Relaxed surfaces of SnSO4F2 (P4/n)

Miller indices refer to the conventional cell with roughly a = 6.3 Å, c = 6.6 Å. A slab's termination, or an adsorbate's site, needn't be the most stable one. Unless it was free, the lattice is the bulk crystal's, which may come from another functional.

A (001) slab (8 F, 16 O, 4 S and 4 Sn atoms), relaxed in r2SCAN+rVV10:
32
Lattice="6.3969 0 0 0 6.3969 0 0 0 26.2497" pbc="T T F"
F 4.798 4.798 7.132
F 1.599 1.599 8.852
O 5.159 0.471 9.005
O 4.436 2.728 9.005
O 0.471 4.436 9.005
Sn 4.798 4.798 9.005
O 2.728 5.159 9.005
S 4.798 1.599 9.884
S 1.599 4.798 9.884
O 3.668 1.239 10.764
Sn 1.599 1.599 10.751
O 5.927 1.959 10.764
O 1.959 3.668 10.764
O 1.239 5.927 10.764
F 4.798 4.798 10.9
F 1.599 1.599 12.626
F 4.798 4.798 13.624
F 1.599 1.599 15.349
O 5.158 0.47 15.486
O 4.438 2.729 15.486
O 0.47 4.438 15.486
Sn 4.798 4.798 15.498
O 2.729 5.158 15.486
S 4.798 1.599 16.366
S 1.599 4.798 16.366
O 3.669 1.238 17.245
Sn 1.599 1.599 17.245
O 5.926 1.961 17.245
O 1.961 3.669 17.245
O 1.238 5.926 17.245
F 4.798 4.798 17.398
F 1.599 1.599 19.117

A (001) slab (12 F, 24 O, 6 S and 6 Sn atoms), relaxed in r2SCAN+rVV10 with the first 18 atoms held:
48
Lattice="6.3969 0 0 0 6.3969 0 0 0 32.7431" pbc="T T F"
F 1.599 1.599 12.616
F 4.798 4.798 13.633
F 1.599 1.599 15.338
O 5.158 0.472 15.492
O 4.437 2.726 15.492
O 0.472 4.437 15.492
Sn 4.798 4.798 15.509
O 2.726 5.158 15.492
S 4.798 1.599 16.372
S 1.599 4.798 16.372
Sn 1.599 1.599 17.234
O 3.671 1.239 17.251
O 5.925 1.96 17.251
O 1.96 3.671 17.251
O 1.239 5.925 17.251
F 4.798 4.798 17.406
F 1.599 1.599 19.11
F 4.798 4.798 20.127
F 4.798 4.798 7.124
F 1.599 1.599 8.843
O 5.158 0.47 8.996
O 4.438 2.728 8.996
O 0.47 4.438 8.996
Sn 4.798 4.798 8.996
O 2.728 5.158 8.996
S 4.798 1.599 9.875
S 1.599 4.798 9.875
Sn 1.599 1.599 10.742
O 3.668 1.24 10.755
O 5.928 1.958 10.755
O 1.958 3.668 10.755
O 1.24 5.928 10.755
F 4.798 4.798 10.892
F 1.599 1.599 21.851
O 5.157 0.469 21.988
O 4.439 2.729 21.988
O 0.469 4.439 21.988
Sn 4.798 4.798 22.001
O 2.729 5.157 21.988
S 4.798 1.599 22.868
S 1.599 4.798 22.868
O 3.669 1.239 23.747
Sn 1.599 1.599 23.747
O 5.926 1.959 23.747
O 1.959 3.669 23.747
O 1.239 5.926 23.747
F 4.798 4.798 23.9
F 1.599 1.599 25.619
